Relaxed structures from a DFT study of these cases:
- an N dangling bond (backed by three Ga) with added H near the interface of Al2O3 on GaN(0001)
- an N dangling bond (backed by three Ga) near the interface of Al2O3 on GaN(0001)

They can include metastable forms and reference structures, such as a clean host or a free molecule. Learned potentials proposed many of the starting structures, and made any amorphous part.

A periodic cell (Al52Ga75H3N75O79, charge -1), relaxed in r2SCAN:
284
Lattice="11.4785 0 0 -0.4415 11.47 0 -0.3313 -0.3754 23.6772" pbc="T T T"
N 7.862 5.496 0.043
N 0.798 10.092 0.044
N 8.747 2.459 0.115
N 2.53 4.007 0.088
N 10.962 4.789 0.138
N 0.344 1.691 0.201
N 4.748 6.266 0.177
N 6.964 8.55 0.156
N 3.907 9.367 0.201
N 6.55 0.169 0.277
N 1.69 7.064 0.262
N 10.049 7.834 0.294
N 9.164 10.891 0.3
Ga 5.226 1.429 0.63
Ga 2.174 2.189 0.707
Ga 7.358 3.73 0.672
Ga 2.556 10.633 0.748
Ga 8.237 0.714 0.829
Ga 10.472 3.003 0.774
Ga 4.324 4.46 0.753
Ga 1.232 5.245 0.811
Ga 9.576 6.006 0.805
Ga 6.558 6.758 0.776
Ga 3.491 7.585 0.827
Ga 0.345 8.362 0.835
Ga 5.694 9.901 0.801
Ga 10.964 11.34 0.805
Ga 8.679 9.09 0.886
N 5.173 1.46 2.683
N 2.112 2.205 2.68
N 10.508 2.977 2.728
N 7.399 3.729 2.679
N 4.31 4.495 2.718
N 6.535 6.783 2.739
N 2.545 10.625 2.717
N 10.963 11.375 2.749
N 8.313 0.698 2.797
N 1.232 5.266 2.753
N 9.616 6.017 2.758
N 3.438 7.563 2.765
N 0.357 8.332 2.773
N 8.727 9.09 2.814
N 5.648 9.836 2.78
Ga 6.511 0.187 3.316
Ga 3.441 0.942 3.343
Ga 5.641 3.211 3.333
Ga 0.356 1.699 3.36
Ga 8.73 2.48 3.369
Ga 2.554 3.976 3.361
Ga 10.945 4.75 3.387
Ga 7.842 5.495 3.36
Ga 4.766 6.275 3.358
Ga 1.677 7.047 3.396
Ga 10.06 7.806 3.389
Ga 6.955 8.57 3.404
Ga 3.88 9.36 3.371
Ga 0.803 10.115 3.403
Ga 9.182 10.89 3.396
N 6.521 0.181 5.305
N 3.422 0.935 5.312
N 0.35 1.693 5.324
N 8.744 2.473 5.335
N 5.647 3.228 5.303
N 2.543 3.982 5.325
N 10.946 4.748 5.346
N 7.852 5.515 5.318
N 4.761 6.29 5.317
N 1.666 7.04 5.348
N 10.067 7.805 5.345
N 3.866 9.355 5.331
N 6.972 8.583 5.356
N 0.787 10.104 5.352
N 9.191 10.877 5.354
Ga 8.286 0.678 5.948
Ga 5.193 1.443 5.936
Ga 4.319 4.498 5.927
Ga 6.534 6.794 5.95
Ga 5.639 9.874 5.946
Ga 11.393 -0.086 5.992
Ga 2.107 2.199 5.975
Ga 10.51 2.961 5.98
Ga 7.41 3.736 5.953
Ga 1.228 5.258 5.988
Ga 9.613 6.022 5.965
Ga 3.436 7.567 5.952
Ga 0.347 8.32 5.987
Ga 8.749 9.09 5.973
Ga 2.548 10.628 5.975
N 8.295 0.667 7.912
N 5.177 1.448 7.894
N 2.098 2.199 7.941
N 10.521 2.949 7.946
N 7.417 3.738 7.908
N 4.314 4.51 7.875
N 9.61 6.019 7.92
N 6.543 6.81 7.899
N 3.428 7.571 7.905
N 0.349 8.31 7.945
N 8.768 9.087 7.928
N 5.634 9.88 7.904
N 2.534 10.627 7.928
N -0.071 -0.097 7.953
N 1.218 5.258 7.964
Ga 6.513 0.201 8.548
Ga 8.738 2.447 8.539
Ga 5.636 3.23 8.501
Ga 2.573 3.976 8.543
Ga 4.77 6.298 8.488
Ga 6.979 8.616 8.51
Ga 3.867 9.363 8.536
Ga 3.426 0.93 8.581
Ga 0.351 1.667 8.63
Ga 10.906 4.746 8.579
Ga 7.845 5.526 8.558
Ga 1.679 7.054 8.575
Ga 10.068 7.786 8.585
Ga 0.793 10.082 8.613
Ga 9.195 10.879 8.573
N 5.632 3.253 10.431
N 4.782 6.32 10.413
N 6.99 8.666 10.446
N 6.488 0.248 10.501
N 3.4 0.925 10.54
N 8.74 2.45 10.481
N 2.601 3.974 10.507
N 7.816 5.532 10.523
N 10.072 7.751 10.542
N 3.855 9.375 10.481
N 9.219 10.885 10.524
N 0.347 1.634 10.63
N 10.876 4.742 10.557
N 1.698 7.028 10.563
N 0.804 10.018 10.58
Ga 7.392 3.718 11.049
Ga 1.225 5.215 11.004
Ga 10.475 2.926 11.141
Ga 4.378 4.556 11.068
Ga 6.513 6.869 11.068
Ga 3.491 7.587 11.085
Ga 8.774 9.109 11.089
Ga 5.634 9.923 11.059
Ga 8.28 0.666 11.175
Ga 5.149 1.52 11.167
Ga 2.125 2.212 11.206
Ga 2.54 10.612 11.207
Ga 9.536 6.019 11.276
Ga 0.341 8.237 11.254
Ga -0.51 11.269 11.296
H 8.311 0.607 12.708
O 1.099 5.032 12.836
O 6.585 7.386 12.832
O 4.796 1.936 12.942
O 7.314 3.373 12.875
O 4.767 4.778 12.915
O 3.88 7.51 12.888
O 9.075 8.964 12.92
O 5.337 9.998 12.877
O 1.837 2.458 13.046
O 10.392 3.004 13.081
O 9.035 6.132 13.136
O -0.249 10.708 13.091
O 2.558 10.839 13.093
O 0.226 7.857 13.165
Al 5.6 3.31 13.745
Al 8.143 7.674 13.662
Al 0.505 3.593 13.791
Al 5.296 8.383 13.807
Al 8.723 2.905 13.885
Al 4.024 6.069 13.916
Al 0.835 6.38 13.94
Al 4.168 10.895 13.939
Al 10.568 9.204 14.072
Al 1.129 11.148 14.305
Al 2.836 2.408 14.533
O 8.642 1.332 14.745
O -0.292 5.233 14.826
O 2.425 6.201 14.759
Al 9.337 5.738 14.92
O 6.965 8.623 14.85
O 5.524 0.476 15.015
O 4.117 3.6 14.997
O 4.253 9.422 14.974
O 5.083 6.858 15.055
O 9.648 7.629 15.101
O 0.405 0.796 15.158
O 3.032 0.752 15.222
O 6.646 2.98 15.229
O 8.972 4.018 15.183
O 0.707 9.638 15.234
O 9.437 10.248 15.213
Al 10.135 0.506 15.362
O 1.353 3.153 15.359
Al 7.016 1.175 15.596
O 7.523 5.942 15.646
Al 7.957 9.641 15.945
Al 6.499 7.319 16.125
Al 7.457 4.223 16.293
Al 4.49 0.846 16.509
Al 2.415 6.498 16.509
Al 0.614 1.975 16.631
Al -0.164 5.065 16.634
O 7.247 11.095 16.554
Al 4.343 3.969 16.73
Al 4.066 9.163 16.666
O 10.313 1.443 16.833
O 2.577 8.225 16.832
O 0.739 6.498 16.897
Al 0.974 9.117 16.894
O 9.723 5.828 16.95
Al 9.621 7.614 17.03
O 7.966 8.268 17.077
O 6.144 1.439 17.212
O 3.809 2.375 17.285
O 5.324 8.055 17.34
O 5.922 4.528 17.373
O 3.225 5.22 17.405
O 10.764 8.912 17.434
O -0.022 3.551 17.503
O 3.971 10.758 17.457
O 8.504 3.822 17.77
Al 9.558 2.461 18.028
Al 7.143 0.363 18.084
O 1.487 1.384 18.097
O 1.551 9.864 18.475
Al 9.058 5.363 18.699
O 8.491 1.191 18.753
Al 3.315 2.338 18.985
O 9.694 7.224 18.993
Al 5.066 7.68 19.06
Al 10.267 9.316 19.121
Al 1.529 -0.009 19.208
Al 5.891 4.647 19.213
O 5.902 10.786 19.25
O 2.126 3.682 19.336
O 8.67 10.126 19.317
O -0.636 11.029 19.317
Al 0.305 3.476 19.389
O 10.713 4.971 19.43
Al 2.926 5.323 19.38
O 4.64 6.016 19.409
O 3.736 8.809 19.394
Al 4.08 10.655 19.37
O 10.56 2.202 19.504
O 1.673 6.646 19.457
O 3.385 0.618 19.581
Al 9.851 0.503 19.685
O 4.794 3.291 19.669
O 7.538 5.209 19.703
Al 1.941 8.452 19.658
Al -0.197 6.672 19.816
O 6.495 8.084 19.926
Al 7.115 9.677 19.866
O 0.111 8.504 20.072
O 1.574 -0.269 21.137
O 6.762 2.188 21.288
O 0.538 3.638 21.311
O 3.042 5.14 21.305
O 3.936 10.614 21.288
O 9.313 0.629 21.412
O 3.399 2.292 21.543
O 5.798 4.8 21.523
O 2.038 8.654 21.475
Al 5.245 2.956 21.575
O 8.981 3.87 21.586
O 10.783 6.324 21.555
O 7.277 9.722 21.619
Al 3.164 0.46 21.69
Al 7.604 5.125 21.657
O 8.025 6.915 21.724
O 4.823 7.653 21.74
O 10.029 9.275 21.737
Al 0.475 9.603 21.776
Al 8.347 2.138 21.91
Al 2.235 3.647 21.881
Al 10.614 4.528 21.94
Al 6.633 8.068 21.901
Al 4.471 5.91 21.996
Al 3.666 9.021 22.032
Al 9.626 7.535 22.145
Al 8.749 10.486 22.166
H -0.009 1.291 22.857
H 1.357 6.717 22.919
N 5.263 2.867 23.639
N 3.094 0.514 23.651

A periodic cell (Al52Ga75H3N75O79, charge +1), relaxed in r2SCAN:
284
Lattice="11.4785 0 0 -0.4415 11.47 0 -0.3313 -0.3754 23.6772" pbc="T T T"
N 7.854 5.495 0.048
N 0.786 10.085 0.042
N 8.733 2.455 0.12
N 2.519 4.003 0.077
N 10.946 4.785 0.123
N 0.328 1.685 0.193
N 4.741 6.263 0.174
N 6.956 8.55 0.166
N 3.899 9.362 0.195
N 1.677 7.06 0.253
N 10.034 7.832 0.3
N 9.145 10.889 0.298
N 6.523 0.175 0.442
Ga 5.154 1.479 0.62
Ga 2.152 2.193 0.693
Ga 7.349 3.735 0.672
Ga 4.302 4.468 0.745
Ga 2.539 10.623 0.737
Ga 10.47 3.008 0.766
Ga 1.217 5.24 0.796
Ga 9.569 6.001 0.803
Ga 6.547 6.745 0.775
Ga 3.474 7.571 0.816
Ga 0.335 8.354 0.832
Ga 5.662 9.83 0.826
Ga 10.961 11.335 0.799
Ga 8.288 0.731 0.857
Ga 8.676 9.083 0.892
N 5.185 1.437 2.672
N 2.112 2.194 2.67
N 10.507 2.968 2.722
N 7.4 3.723 2.68
N 4.306 4.481 2.712
N 1.229 5.255 2.741
N 6.531 6.776 2.738
N 2.539 10.611 2.709
N 10.958 11.367 2.744
N 8.303 0.689 2.812
N 9.614 6.008 2.757
N 3.433 7.551 2.757
N 0.354 8.322 2.771
N 8.725 9.083 2.819
N 5.646 9.834 2.794
Ga 3.422 0.921 3.333
Ga 5.647 3.217 3.325
Ga 6.512 0.173 3.358
Ga 0.354 1.689 3.358
Ga 8.737 2.488 3.374
Ga 2.547 3.967 3.356
Ga 10.946 4.744 3.387
Ga 7.845 5.493 3.362
Ga 4.763 6.265 3.356
Ga 1.671 7.033 3.393
Ga 10.061 7.794 3.393
Ga 6.96 8.552 3.412
Ga 3.859 9.341 3.373
Ga 0.795 10.101 3.402
Ga 9.19 10.873 3.407
N 6.523 0.169 5.317
N 3.43 0.923 5.296
N 0.352 1.68 5.318
N 8.746 2.458 5.331
N 5.648 3.21 5.289
N 2.543 3.971 5.316
N 10.947 4.736 5.342
N 7.853 5.503 5.315
N 4.763 6.277 5.311
N 1.667 7.029 5.342
N 10.067 7.794 5.345
N 3.87 9.342 5.325
N 0.789 10.093 5.347
N 6.971 8.574 5.357
N 9.191 10.868 5.357
Ga 5.188 1.436 5.947
Ga 4.313 4.489 5.924
Ga -0.081 -0.096 5.998
Ga 8.293 0.669 5.965
Ga 2.106 2.192 5.974
Ga 10.517 2.952 5.984
Ga 7.41 3.727 5.953
Ga 1.228 5.248 5.991
Ga 9.616 6.011 5.971
Ga 6.533 6.78 5.954
Ga 3.433 7.552 5.954
Ga 0.349 8.308 5.992
Ga 8.752 9.077 5.982
Ga 5.637 9.857 5.961
Ga 2.547 10.617 5.975
N 8.301 0.653 7.917
N 5.182 1.434 7.891
N 2.104 2.184 7.932
N 10.527 2.935 7.944
N 7.422 3.721 7.901
N 4.321 4.495 7.866
N 9.615 6.004 7.919
N 6.549 6.797 7.896
N 3.433 7.557 7.9
N 0.354 8.296 7.944
N 8.773 9.074 7.931
N 5.639 9.866 7.907
N 2.54 10.614 7.921
N -0.066 -0.112 7.953
N 1.224 5.243 7.96
Ga 8.746 2.436 8.547
Ga 5.642 3.218 8.506
Ga 2.579 3.961 8.547
Ga 4.776 6.284 8.492
Ga 6.984 8.6 8.522
Ga 3.869 9.346 8.544
Ga 6.519 0.187 8.558
Ga 3.429 0.915 8.588
Ga 0.358 1.653 8.637
Ga 10.913 4.733 8.587
Ga 7.852 5.513 8.564
Ga 1.684 7.039 8.582
Ga 10.074 7.771 8.595
Ga 0.797 10.065 8.621
Ga 9.203 10.864 8.584
N 5.639 3.24 10.427
N 4.789 6.307 10.41
N 6.996 8.652 10.449
N 6.497 0.236 10.501
N 3.407 0.911 10.537
N 8.748 2.434 10.482
N 2.609 3.961 10.504
N 7.823 5.518 10.521
N 10.078 7.737 10.544
N 3.861 9.362 10.479
N 9.228 10.871 10.528
N 0.354 1.621 10.628
N 10.883 4.729 10.556
N 1.706 7.015 10.56
N 0.809 10.004 10.58
Ga 1.232 5.203 11.011
Ga 7.399 3.705 11.054
Ga 4.384 4.543 11.073
Ga 6.518 6.854 11.079
Ga 3.496 7.575 11.091
Ga 8.781 9.094 11.101
Ga 5.639 9.909 11.067
Ga 8.286 0.653 11.178
Ga 5.153 1.508 11.171
Ga 2.132 2.2 11.212
Ga 10.483 2.914 11.152
Ga 2.545 10.598 11.216
Ga 9.543 6.006 11.286
Ga 0.347 8.223 11.264
Ga -0.501 11.258 11.309
H 8.325 0.575 12.713
O 1.107 5.025 12.838
O 6.592 7.381 12.836
O 4.797 1.928 12.939
O 7.323 3.354 12.871
O 4.785 4.772 12.91
O 3.891 7.5 12.887
O 9.082 8.955 12.925
O 5.339 9.995 12.877
O 1.838 2.449 13.044
O 10.398 2.998 13.082
O 9.04 6.122 13.136
O -0.243 10.705 13.099
O 2.56 10.826 13.091
O 0.232 7.846 13.163
Al 5.607 3.3 13.745
Al 8.148 7.666 13.673
Al 0.511 3.59 13.797
Al 5.301 8.381 13.812
Al 8.73 2.9 13.892
Al 4.038 6.059 13.918
Al 0.846 6.375 13.944
Al 4.169 10.896 13.941
Al 10.575 9.196 14.082
Al 1.137 11.132 14.318
Al 2.842 2.395 14.529
O 8.654 1.32 14.739
O -0.282 5.226 14.829
O 2.439 6.19 14.757
Al 9.347 5.73 14.918
O 6.968 8.62 14.853
O 5.539 0.471 15.011
O 4.121 3.594 14.987
O 4.256 9.42 14.973
O 5.088 6.854 15.062
O 9.65 7.62 15.101
O 3.05 0.735 15.212
O 0.422 0.776 15.189
O 6.657 2.975 15.223
O 8.979 4.014 15.188
O 0.709 9.611 15.233
O 9.443 10.244 15.22
Al 10.147 0.501 15.374
O 1.362 3.141 15.358
Al 7.027 1.171 15.592
O 7.535 5.944 15.651
Al 7.959 9.642 15.946
Al 6.504 7.318 16.131
Al 7.458 4.223 16.287
Al 4.503 0.841 16.499
Al 2.432 6.502 16.502
Al 0.622 1.987 16.64
Al -0.146 5.084 16.637
O 7.255 11.097 16.563
Al 4.335 3.966 16.718
Al 4.076 9.167 16.665
O 10.317 1.47 16.833
O 2.6 8.221 16.847
O 0.745 6.541 16.867
Al 0.971 9.07 16.89
O 9.737 5.826 16.966
Al 9.616 7.61 17.023
O 7.967 8.271 17.084
O 6.146 1.445 17.206
O 3.805 2.369 17.269
O 5.913 4.53 17.357
O 3.214 5.211 17.413
O 5.33 8.058 17.351
O 10.757 8.904 17.439
O 0.017 3.578 17.515
O 3.975 10.759 17.464
O 8.494 3.826 17.776
Al 9.534 2.456 18.034
Al 7.134 0.365 18.082
O 1.509 1.403 18.125
O 1.545 9.848 18.475
Al 9.052 5.364 18.701
O 8.481 1.185 18.767
Al 3.268 2.315 18.949
O 9.685 7.222 19.01
Al 5.065 7.681 19.064
Al 10.258 9.311 19.116
Al 1.521 -0.025 19.203
Al 5.879 4.641 19.183
O 5.895 10.798 19.259
O -0.642 11.028 19.301
Al 0.298 3.474 19.387
O 2.125 3.68 19.365
Al 2.916 5.325 19.374
O 4.637 6.014 19.419
O 3.737 8.812 19.43
O 8.669 10.125 19.372
Al 4.081 10.655 19.367
O 10.55 2.202 19.5
O 10.691 4.961 19.47
O 1.655 6.644 19.456
O 3.381 0.607 19.603
Al 9.851 0.503 19.688
O 4.792 3.276 19.66
O 7.519 5.208 19.706
Al 1.933 8.448 19.656
Al -0.211 6.672 19.829
O 6.487 8.098 19.946
Al 7.098 9.694 19.883
O 0.098 8.511 20.09
O 1.564 -0.281 21.139
O 6.721 2.111 21.343
O 0.522 3.619 21.318
O 3.03 5.144 21.307
O 3.954 10.621 21.321
O 9.314 0.634 21.423
Al 5.218 2.947 21.528
O 5.789 4.774 21.541
O 2.028 8.645 21.481
O 3.4 2.289 21.561
O 8.948 3.856 21.589
Al 7.586 5.127 21.641
O 10.773 6.325 21.571
Al 3.155 0.457 21.663
O 8.005 6.916 21.738
O 7.232 9.751 21.652
O 4.82 7.644 21.756
O 10.012 9.268 21.759
Al 0.462 9.59 21.763
Al 8.335 2.13 21.902
Al 2.224 3.644 21.857
Al 10.595 4.521 21.91
Al 6.618 8.07 21.891
Al 4.465 5.9 21.985
Al 3.657 9.009 22.011
Al 9.613 7.53 22.147
Al 8.743 10.482 22.151
H -0.026 1.286 22.848
H 1.343 6.715 22.909
N 3.079 0.508 23.648
N 5.255 2.868 23.654

A periodic cell (Al52Ga75H3N75O79, charge +2, net moment 1 μB), relaxed in r2SCAN:
284
Lattice="11.4785 0 0 -0.4415 11.47 0 -0.3313 -0.3754 23.6772" pbc="T T T"
N 7.858 5.488 0.048
N 0.793 10.081 0.041
N 8.737 2.456 0.111
N 2.521 3.999 0.075
N 10.948 4.783 0.118
N 0.33 1.682 0.189
N 4.745 6.258 0.172
N 6.963 8.54 0.159
N 3.9 9.355 0.187
N 1.679 7.056 0.251
N 10.038 7.828 0.298
N 9.154 10.885 0.288
N 6.528 0.167 0.436
Ga 5.137 1.491 0.645
Ga 2.151 2.191 0.689
Ga 7.347 3.731 0.666
Ga 4.302 4.465 0.742
Ga 2.542 10.62 0.734
Ga 10.473 3.01 0.757
Ga 1.218 5.237 0.789
Ga 9.572 6 0.796
Ga 6.551 6.739 0.769
Ga 3.474 7.565 0.809
Ga 0.337 8.352 0.826
Ga 5.659 9.794 0.822
Ga 10.967 11.33 0.79
Ga 8.321 0.735 0.851
Ga 8.68 9.081 0.883
N 5.181 1.435 2.666
N 2.111 2.192 2.67
N 10.505 2.966 2.719
N 7.397 3.719 2.677
N 4.306 4.48 2.711
N 1.228 5.254 2.74
N 6.531 6.775 2.735
N 2.541 10.611 2.708
N 10.958 11.366 2.74
N 8.3 0.687 2.791
N 9.614 6.006 2.755
N 3.435 7.551 2.754
N 0.355 8.32 2.769
N 8.725 9.083 2.812
N 5.647 9.834 2.774
Ga 3.429 0.922 3.337
Ga 5.644 3.206 3.327
Ga 6.512 0.173 3.356
Ga 0.355 1.687 3.356
Ga 8.734 2.48 3.372
Ga 2.549 3.963 3.355
Ga 10.945 4.739 3.384
Ga 7.845 5.486 3.358
Ga 4.764 6.261 3.354
Ga 1.673 7.031 3.39
Ga 10.062 7.792 3.387
Ga 6.963 8.552 3.407
Ga 3.866 9.342 3.372
Ga 0.798 10.1 3.399
Ga 9.189 10.871 3.4
N 6.519 0.171 5.312
N 3.423 0.925 5.3
N 0.348 1.682 5.317
N 8.743 2.461 5.329
N 5.644 3.214 5.291
N 2.539 3.972 5.317
N 10.944 4.738 5.34
N 7.85 5.506 5.312
N 4.759 6.279 5.31
N 1.663 7.03 5.342
N 10.064 7.796 5.341
N 6.969 8.576 5.35
N 3.865 9.345 5.325
N 0.784 10.094 5.346
N 9.188 10.87 5.349
Ga 5.184 1.438 5.945
Ga 4.311 4.49 5.926
Ga 11.392 -0.091 5.998
Ga 8.287 0.673 5.962
Ga 2.102 2.192 5.977
Ga 10.51 2.955 5.985
Ga 7.405 3.729 5.954
Ga 1.223 5.25 5.992
Ga 9.61 6.015 5.97
Ga 6.529 6.785 5.953
Ga 3.429 7.556 5.955
Ga 0.343 8.312 5.992
Ga 8.746 9.083 5.979
Ga 5.633 9.861 5.958
Ga 2.542 10.62 5.978
N 8.299 0.654 7.913
N 5.178 1.435 7.89
N 2.1 2.186 7.935
N 10.525 2.937 7.943
N 7.42 3.724 7.9
N 4.316 4.497 7.868
N 9.612 6.007 7.917
N 6.545 6.799 7.894
N 3.429 7.558 7.9
N 0.351 8.298 7.943
N 8.77 9.076 7.925
N 5.635 9.867 7.903
N 2.535 10.614 7.923
N -0.068 -0.109 7.951
N 1.221 5.245 7.959
Ga 8.745 2.435 8.55
Ga 5.642 3.217 8.508
Ga 4.775 6.283 8.496
Ga 6.984 8.6 8.524
Ga 3.869 9.346 8.547
Ga 6.518 0.186 8.558
Ga 3.429 0.915 8.592
Ga 0.356 1.653 8.645
Ga 2.578 3.962 8.553
Ga 10.911 4.732 8.592
Ga 7.85 5.512 8.568
Ga 1.682 7.039 8.586
Ga 10.072 7.77 8.599
Ga 0.795 10.066 8.626
Ga 9.201 10.864 8.588
N 5.637 3.243 10.425
N 4.787 6.308 10.411
N 6.992 8.656 10.447
N 6.495 0.237 10.496
N 3.403 0.912 10.538
N 8.747 2.435 10.481
N 2.606 3.963 10.506
N 7.819 5.522 10.521
N 10.074 7.739 10.544
N 3.856 9.363 10.478
N 9.228 10.871 10.527
N 0.352 1.623 10.63
N 10.879 4.731 10.556
N 1.702 7.018 10.559
N 0.806 10.004 10.582
Ga 1.226 5.206 11.018
Ga 7.395 3.71 11.059
Ga 4.379 4.545 11.082
Ga 6.513 6.859 11.088
Ga 3.49 7.578 11.1
Ga 8.774 9.101 11.11
Ga 5.633 9.915 11.075
Ga 8.281 0.659 11.188
Ga 5.15 1.512 11.175
Ga 2.128 2.203 11.223
Ga 10.478 2.918 11.162
Ga 2.539 10.602 11.224
Ga 9.537 6.01 11.298
Ga 0.34 8.226 11.276
Ga -0.507 11.264 11.321
H 8.323 0.568 12.718
O 1.105 5.028 12.84
O 6.593 7.387 12.838
O 4.797 1.93 12.936
O 7.322 3.352 12.87
O 4.788 4.774 12.91
O 3.892 7.501 12.888
O 9.083 8.954 12.926
O 5.332 9.999 12.879
O 1.837 2.452 13.048
O 10.395 3 13.083
O 9.039 6.122 13.137
O -0.243 10.706 13.101
O 2.556 10.824 13.091
O 0.231 7.845 13.163
Al 8.148 7.668 13.683
Al 5.607 3.299 13.751
Al 0.507 3.595 13.806
Al 5.302 8.386 13.821
Al 8.725 2.901 13.9
Al 4.042 6.059 13.922
Al 0.848 6.377 13.953
Al 4.162 10.902 13.95
Al 10.574 9.195 14.094
Al 1.137 11.13 14.327
Al 2.838 2.394 14.537
O 8.657 1.321 14.741
O -0.28 5.222 14.83
O 2.443 6.189 14.758
Al 9.349 5.731 14.925
O 6.968 8.625 14.856
O 5.542 0.477 15.009
O 4.122 3.593 14.985
O 4.255 9.425 14.976
O 5.09 6.858 15.063
O 9.65 7.622 15.1
O 3.055 0.728 15.205
O 0.425 0.774 15.198
O 6.663 2.977 15.22
O 8.981 4.016 15.191
O 0.706 9.604 15.231
O 9.442 10.246 15.222
Al 10.148 0.503 15.381
O 1.363 3.14 15.361
Al 7.031 1.172 15.595
O 7.537 5.948 15.648
Al 7.958 9.645 15.951
Al 6.506 7.321 16.135
Al 7.459 4.226 16.287
Al 4.508 0.842 16.502
Al 2.437 6.505 16.503
Al 0.622 1.992 16.648
Al -0.14 5.091 16.64
O 7.255 11.1 16.567
Al 4.333 3.965 16.718
Al 4.079 9.169 16.669
O 10.319 1.479 16.836
O 0.744 6.557 16.85
O 2.606 8.222 16.849
Al 0.97 9.059 16.89
O 9.74 5.827 16.965
Al 9.615 7.611 17.029
O 7.967 8.272 17.086
O 6.147 1.451 17.207
O 3.803 2.368 17.263
O 5.912 4.533 17.353
O 3.211 5.21 17.414
O 5.332 8.06 17.354
O 10.754 8.907 17.438
O 0.03 3.588 17.519
O 3.979 10.762 17.467
O 8.493 3.829 17.777
Al 9.527 2.456 18.039
Al 7.132 0.37 18.086
O 1.514 1.408 18.131
O 1.547 9.846 18.472
Al 9.053 5.364 18.703
O 8.481 1.184 18.771
Al 3.263 2.312 18.944
O 9.688 7.218 19.01
Al 5.068 7.681 19.066
Al 10.262 9.314 19.115
Al 1.525 -0.028 19.202
Al 5.879 4.638 19.178
O 5.897 10.8 19.262
O -0.638 11.03 19.298
Al 0.301 3.472 19.388
O 2.128 3.678 19.375
Al 2.917 5.324 19.374
O 4.638 6.013 19.423
O 1.654 6.643 19.448
O 3.741 8.812 19.439
O 8.675 10.125 19.386
Al 4.085 10.655 19.369
O 10.55 2.204 19.499
O 10.689 4.958 19.48
O 3.383 0.605 19.607
Al 9.856 0.504 19.687
O 4.792 3.274 19.656
O 7.518 5.209 19.704
Al 1.935 8.446 19.651
Al -0.208 6.672 19.829
O 6.491 8.098 19.948
Al 7.099 9.697 19.886
O 0.1 8.511 20.088
O 1.568 -0.285 21.14
O 6.724 2.103 21.341
O 0.523 3.609 21.321
O 3.028 5.146 21.309
O 3.963 10.621 21.328
O 9.322 0.634 21.423
Al 5.223 2.941 21.518
O 5.792 4.767 21.542
O 2.029 8.639 21.478
O 3.406 2.285 21.565
O 8.95 3.857 21.585
Al 7.588 5.124 21.629
O 10.784 6.325 21.574
Al 3.159 0.455 21.657
O 8.012 6.91 21.737
O 7.229 9.753 21.658
Al 2.228 3.639 21.845
O 4.826 7.639 21.758
O 10.019 9.262 21.761
Al 0.466 9.585 21.756
Al 8.338 2.131 21.889
Al 10.597 4.521 21.895
Al 6.624 8.064 21.883
Al 4.469 5.895 21.975
Al 3.66 9.003 21.997
Al 9.618 7.526 22.142
Al 8.751 10.477 22.138
H -0.022 1.286 22.844
H 1.345 6.709 22.907
N 3.082 0.504 23.65
N 5.257 2.862 23.653
